Relaxed structures from a DFT study of the aqueous cleavage of the Al-O bond of [Al(OH)3-OSi(OH)3]⁻ (a cluster model of a silicate of Al) by HF with H3O⁺; 3 further explicit waters, its parts already together

They can include metastable forms and fragments. Learned potentials proposed many of the starting structures.

The reactants' complex (1 Al, 1 F, 16 H, 11 O and 1 Si atoms, singlet), relaxed in B3LYP-D4 in a continuum of water:
30
pbc="F F F"
O -3.392 -0.577 1.037
Si -2.154 -0.567 -0.046
O -2.8 -0.615 -1.553
O -1.324 -1.967 0.174
O -1.208 0.721 0.155
Al 0.251 1.501 -0.348
O 0.723 2.715 0.852
O 0.107 2.065 -1.993
O 1.595 0.243 -0.325
F 1.446 2.041 3.017
O 0.149 -2.234 2.391
O 0.79 -1.798 -1.72
O -0.756 -0.124 -3.329
O 2.202 -0.394 2.155
H -3.931 0.224 1.119
H -2.164 -0.45 -2.291
H -0.794 -2.062 1.014
H 1.225 3.489 0.555
H 0.888 -1.581 2.38
H 1.384 -0.59 -0.873
H 1.123 2.366 2.067
H 1.909 -0.051 0.585
H 2.014 0.463 2.605
H 0.856 2.523 -2.399
H 0.318 -1.321 -2.442
H 0.07 -2.07 -1.109
H -0.422 0.748 -2.987
H -0.858 -0.029 -4.287
H -0.355 -2.033 3.194
H 3.107 -0.64 2.402

The products' complex (1 Al, 1 F, 16 H, 11 O and 1 Si atoms, singlet), relaxed in B3LYP-D4 in a continuum of water:
30
pbc="F F F"
O 1.877 0.472 -2.415
Si 2.032 1.256 -0.994
O 3.347 2.233 -1.059
O 0.798 2.276 -0.679
O 2.174 0.115 0.18
Al -1.707 -0.53 -1.464
O -1.61 1.036 -0.663
O -0.538 -0.6 -2.761
O -1.23 -1.802 -0.264
F -3.3 -0.892 -1.931
O 1.259 0.677 2.6
O -1.403 0.962 2.037
O 1.262 -2.409 -0.133
O -2.108 -1.651 2.167
H 0.997 0.028 -2.584
H 4.224 1.827 -1.105
H -0.108 1.869 -0.663
H 0.295 0.844 2.445
H 1.607 1.506 2.961
H -1.606 -1.793 0.681
H -2.254 1.706 -0.934
H -0.247 -2.08 -0.222
H -3.066 -1.78 2.243
H -0.484 -1.409 -3.289
H 1.883 0.355 1.109
H -1.891 1.699 2.434
H 1.68 -1.512 -0.063
H 1.588 -2.782 -0.967
H -1.512 1.054 1.053
H -1.96 -0.677 2.278

An intermediate (1 Al, 1 F, 16 H, 11 O and 1 Si atoms, singlet), relaxed in B3LYP-D4 in a continuum of water:
30
pbc="F F F"
O 1.255 -0.596 -1.407
Si -0.311 -0.484 -1.913
O -0.637 0.983 -2.567
O -0.348 -1.608 -3.11
O -1.333 -0.802 -0.715
Al -1.72 -0.564 0.953
O 0.971 -2.864 2.13
O -2.495 0.989 1.137
O -0.167 -0.568 1.923
F -2.605 -1.869 1.588
O 0.794 3.399 0.245
O -1.661 2.702 -0.72
O 1.995 -3.054 -0.366
O 1.672 0.94 0.81
H 1.503 -0.026 -0.636
H -1.049 1.649 -1.961
H -1.157 -1.687 -3.635
H 1.709 -2.893 2.759
H 1.74 -2.203 -0.797
H -2.049 2.124 -0.002
H 0.55 0.057 1.586
H 1.379 -2.99 1.231
H -0.107 3.234 -0.133
H 1.302 3.799 -0.478
H 0.29 -1.474 2.059
H -2.342 3.351 -0.952
H 1.57 -3.743 -0.899
H 1.395 1.882 0.621
H 2.544 0.985 1.23
H -2.688 1.333 2.019

An intermediate (1 Al, 1 F, 16 H, 11 O and 1 Si atoms, singlet), relaxed in B3LYP-D4 in a continuum of water:
30
pbc="F F F"
O -0.774 2.218 2.119
Si -0.952 2.282 0.506
O 0.054 3.303 -0.256
O -2.521 2.694 0.312
O -0.645 0.775 -0.151
Al 0.899 -0.025 -1.045
O 1.472 -0.728 0.489
O 2.422 -0.867 -2.096
O 1.424 1.572 -1.584
F -0.137 -1.013 -2.019
O -2.278 -0.969 0.675
O 1.418 0.812 2.711
O -0.249 -2.292 1.898
O -2.605 -2.092 -1.812
H 0.045 1.739 2.432
H 0.7 2.811 -0.852
H -2.833 2.929 -0.574
H 2.309 -1.21 0.443
H 3.33 -0.6 -1.872
H 2.226 1.675 -2.111
H -2.523 -1.465 -0.143
H -1.328 0.049 0.171
H 0.416 -1.769 1.377
H -1.652 -1.561 1.164
H 1.498 0.247 1.894
H 2.214 1.365 2.719
H -0.122 -3.212 1.624
H 2.437 -1.837 -2.155
H -1.694 -1.773 -1.991
H -2.553 -3.058 -1.873
